Relaxed structures: Al5As3Se3

In Al5As3Se3, every As atom was replaced by P, Sb or Bi. Each began in the structure of Al5As3Se3, and the atoms and the lattice relaxed within its symmetry.

Al5As3Se3 (Pmm2), relaxed in LDA (VASP):
{"group": "Pmm2", "cell": {"a": 3.917, "b": 11.721, "c": 5.586}, "sites": [["Al", "1a", 0, 0, 0.9998], ["Al", "2g", 0, 0.3441, 0.0117], ["Al", "2h", 0.5, 0.1713, 0.5036], ["As", "1c", 0.5, 0, 0.2567], ["As", "2g", 0, 0.1736, 0.7594], ["Se", "1b", 0, 0.5, 0.7562], ["Se", "2h", 0.5, 0.3465, 0.2774]]}

Al5P3Se3 (Pmm2), relaxed in r2SCAN (our DFT code):
{"group": "Pmm2", "cell": {"a": 3.867, "b": 11.599, "c": 5.529}, "sites": [["Al", "1a", 0, 0, 0.0079], ["Al", "2g", 0, 0.3379, 0.0028], ["Al", "2h", 0.5, 0.1642, 0.5114], ["P", "1c", 0.5, 0, 0.258], ["P", "2g", 0, 0.1678, 0.7597], ["Se", "1b", 0, 0.5, 0.7566], ["Se", "2h", 0.5, 0.3387, 0.2734]]}

Al5P3Se3 (Pmm2), relaxed in PBEsol (our DFT code):
{"group": "Pmm2", "cell": {"a": 3.852, "b": 11.547, "c": 5.501}, "sites": [["Al", "1a", 0, 0, 0.0069], ["Al", "2g", 0, 0.339, 0.0032], ["Al", "2h", 0.5, 0.1653, 0.5104], ["P", "1c", 0.5, 0, 0.2577], ["P", "2g", 0, 0.1686, 0.7601], ["Se", "1b", 0, 0.5, 0.7483], ["Se", "2h", 0.5, 0.3431, 0.2783]]}

Al5P3Se3 (Pmm2), relaxed in LDA (VASP):
{"group": "Pmm2", "cell": {"a": 3.831, "b": 11.472, "c": 5.457}, "sites": [["Al", "1a", 0, 0, 0.0072], ["Al", "2g", 0, 0.3398, 0.0032], ["Al", "2h", 0.5, 0.166, 0.5106], ["P", "1c", 0.5, 0, 0.2584], ["P", "2g", 0, 0.1689, 0.7606], ["Se", "1b", 0, 0.5, 0.7441], ["Se", "2h", 0.5, 0.3446, 0.2793]]}

Al5Sb3Se3 (Pmm2), relaxed in LDA (VASP):
{"group": "Pmm2", "cell": {"a": 4.126, "b": 12.335, "c": 5.925}, "sites": [["Al", "1a", 0, 0, 0.9827], ["Al", "2g", 0, 0.3513, 0.0314], ["Al", "2h", 0.5, 0.1829, 0.4867], ["Sb", "1c", 0.5, 0, 0.2527], ["Sb", "2g", 0, 0.1832, 0.7554], ["Se", "1b", 0, 0.5, 0.7925], ["Se", "2h", 0.5, 0.3493, 0.2711]]}

Al5Bi3Se3 (Pmm2), relaxed in PBEsol (our DFT code):
{"group": "Pmm2", "cell": {"a": 4.218, "b": 12.652, "c": 6.122}, "sites": [["Al", "1a", 0, 0, 0.9751], ["Al", "2g", 0, 0.3528, 0.0386], ["Al", "2h", 0.5, 0.1859, 0.4807], ["Bi", "1c", 0.5, 0, 0.2511], ["Bi", "2g", 0, 0.1861, 0.7539], ["Se", "1b", 0, 0.5, 0.8106], ["Se", "2h", 0.5, 0.3479, 0.267]]}

Al5Bi3Se3 (Pmm2), relaxed in LDA (VASP):
{"group": "Pmm2", "cell": {"a": 4.188, "b": 12.544, "c": 6.044}, "sites": [["Al", "1a", 0, 0, 0.9759], ["Al", "2g", 0, 0.3541, 0.038], ["Al", "2h", 0.5, 0.187, 0.481], ["Bi", "1c", 0.5, 0, 0.2527], ["Bi", "2g", 0, 0.1864, 0.755], ["Se", "1b", 0, 0.5, 0.8027], ["Se", "2h", 0.5, 0.3505, 0.2688]]}

Al5Sb3Se3 (Pmm2), held on the lattice of Al5As3Se3, relaxed in r2SCAN (our DFT code):
{"group": "Pmm2", "cell": {"a": 3.952, "b": 11.842, "c": 5.662}, "sites": [["Al", "1a", 0, 0, 0.9812], ["Al", "2g", 0, 0.3589, 0.0307], ["Al", "2h", 0.5, 0.1881, 0.4844], ["Sb", "1c", 0.5, 0, 0.2608], ["Sb", "2g", 0, 0.1862, 0.7626], ["Se", "1b", 0, 0.5, 0.7555], ["Se", "2h", 0.5, 0.362, 0.282]]}

Al5Sb3Se3 (Pmm2), held on the lattice of Al5As3Se3, relaxed in PBEsol (our DFT code):
{"group": "Pmm2", "cell": {"a": 3.94, "b": 11.801, "c": 5.635}, "sites": [["Al", "1a", 0, 0, 0.9773], ["Al", "2g", 0, 0.3613, 0.0326], ["Al", "2h", 0.5, 0.1896, 0.4816], ["Sb", "1c", 0.5, 0, 0.2613], ["Sb", "2g", 0, 0.1879, 0.7637], ["Se", "1b", 0, 0.5, 0.7468], ["Se", "2h", 0.5, 0.367, 0.288]]}

Al5Sb3Se3 (Pmm2), held on the lattice of Al5As3Se3, relaxed in LDA (VASP):
{"group": "Pmm2", "cell": {"a": 3.917, "b": 11.722, "c": 5.586}, "sites": [["Al", "1a", 0, 0, 0.9765], ["Al", "2g", 0, 0.3624, 0.0333], ["Al", "2h", 0.5, 0.1904, 0.4808], ["Sb", "1c", 0.5, 0, 0.262], ["Sb", "2g", 0, 0.1887, 0.7644], ["Se", "1b", 0, 0.5, 0.7426], ["Se", "2h", 0.5, 0.3684, 0.2893]]}
